Relaxed crystal structures

La2NiCoO6 (R-3), relaxed in r2SCAN:
{"group": "R-3", "cell": {"a": 5.478, "c": 13.098}, "sites": [["La", "6c", 0, 0, 0.2495], ["Co", "3a", 0, 0, 0], ["Ni", "3b", 0, 0, 0.5], ["O", "18f", 0.5614, 0.0112, 0.2509]]}

La2NiTcO6 (P21/c), relaxed in r2SCAN:
{"group": "P2_1/c", "cell": {"a": 8.019, "b": 5.533, "c": 5.596, "beta": 90.63}, "sites": [["Tc", "2c", 0, 0, 0.5], ["Ni", "2d", 0.5, 0, 0.5], ["La", "4e", 0.2739, 0.9902, 0.0415], ["O", "4e", 0.2425, 0.0802, 0.485], ["O", "4e", 0.0492, 0.7183, 0.2814], ["O", "4e", 0.4646, 0.7046, 0.2946]]}

LaNi3Tc4O12 (Im-3), relaxed in r2SCAN:
{"group": "Im-3", "cell": {"a": 7.566}, "sites": [["La", "2a", 0, 0, 0], ["Ni", "6b", 0, 0.5, 0.5], ["Tc", "8c", 0.25, 0.25, 0.25], ["O", "24g", 0, 0.1776, 0.3034]]}

NiTh3SiO5 (P4/nmm), relaxed in r2SCAN:
{"group": "P4/nmm", "origin": 2, "cell": {"a": 3.968, "c": 19.238}, "sites": [["Th", "2c", 0.25, 0.25, 0.0727], ["Th", "2c", 0.25, 0.25, 0.7818], ["Th", "2c", 0.25, 0.25, 0.3609], ["Ni", "2b", 0.75, 0.25, 0.5], ["Si", "2c", 0.25, 0.25, 0.5568], ["O", "2a", 0.75, 0.25, 0], ["O", "4f", 0.75, 0.25, 0.1454], ["O", "4f", 0.75, 0.25, 0.2902]]}

Ni3CrTh8Si2O14 (Amm2), relaxed in r2SCAN:
{"group": "Amm2", "cell": {"a": 3.974, "b": 3.936, "c": 53.184}, "sites": [["Cr", "2a", 0, 0, 0.0129], ["Ni", "2b", 0.5, 0, 0.5151], ["Ni", "2b", 0.5, 0, 0.9845], ["Ni", "2a", 0, 0, 0.4839], ["Si", "2a", 0, 0, 0.9627], ["Si", "2b", 0.5, 0, 0.0378], ["Th", "2a", 0, 0, 0.5666], ["Th", "2b", 0.5, 0, 0.1184], ["Th", "2a", 0, 0, 0.6711], ["Th", "2b", 0.5, 0, 0.2238], ["Th", "2a", 0, 0, 0.7766], ["Th", "2b", 0.5, 0, 0.3293], ["Th", "2a", 0, 0, 0.882], ["Th", "2b", 0.5, 0, 0.4337], ["O", "2a", 0, 0, 0.0927], ["O", "2b", 0.5, 0, 0.5918], ["O", "2a", 0, 0, 0.1448], ["O", "2b", 0.5, 0, 0.6446], ["O", "2a", 0, 0, 0.1976], ["O", "2b", 0.5, 0, 0.6973], ["O", "2a", 0, 0, 0.2501], ["O", "2b", 0.5, 0, 0.7501], ["O", "2a", 0, 0, 0.3029], ["O", "2b", 0.5, 0, 0.8028], ["O", "2a", 0, 0, 0.3556], ["O", "2b", 0.5, 0, 0.8556], ["O", "2a", 0, 0, 0.4081], ["O", "2b", 0.5, 0, 0.9079]]}

K5Ni4Fe2O16 (P-3m1), relaxed in r2SCAN:
{"group": "P-3m1", "cell": {"a": 5.634, "c": 15.018}, "sites": [["Ni", "1a", 0, 0, 0], ["Ni", "3e", 0.5, 0, 0], ["Fe", "2d", "1/3", "2/3", 0.383], ["K", "2c", 0, 0, 0.214], ["K", "2d", "1/3", "2/3", 0.6609], ["K", "1b", 0, 0, 0.5], ["O", "2d", "1/3", "2/3", 0.0627], ["O", "6i", 0.8291, 0.1709, 0.0635], ["O", "6i", 0.1756, 0.8244, 0.3452], ["O", "2d", "1/3", "2/3", 0.4908]]}

K3Ca2Ni4Fe2O16 (P-3m1), relaxed in r2SCAN:
{"group": "P-3m1", "cell": {"a": 5.729, "c": 12.677}, "sites": [["Ni", "1a", 0, 0, 0], ["Ni", "3e", 0.5, 0, 0], ["Fe", "2d", "1/3", "2/3", 0.3765], ["Ca", "2c", 0, 0, 0.2153], ["K", "2d", "1/3", "2/3", 0.7247], ["K", "1b", 0, 0, 0.5], ["O", "2d", "1/3", "2/3", 0.0663], ["O", "6i", 0.8428, 0.1572, 0.0817], ["O", "6i", 0.1775, 0.8225, 0.3308], ["O", "2d", "1/3", "2/3", 0.5034]]}
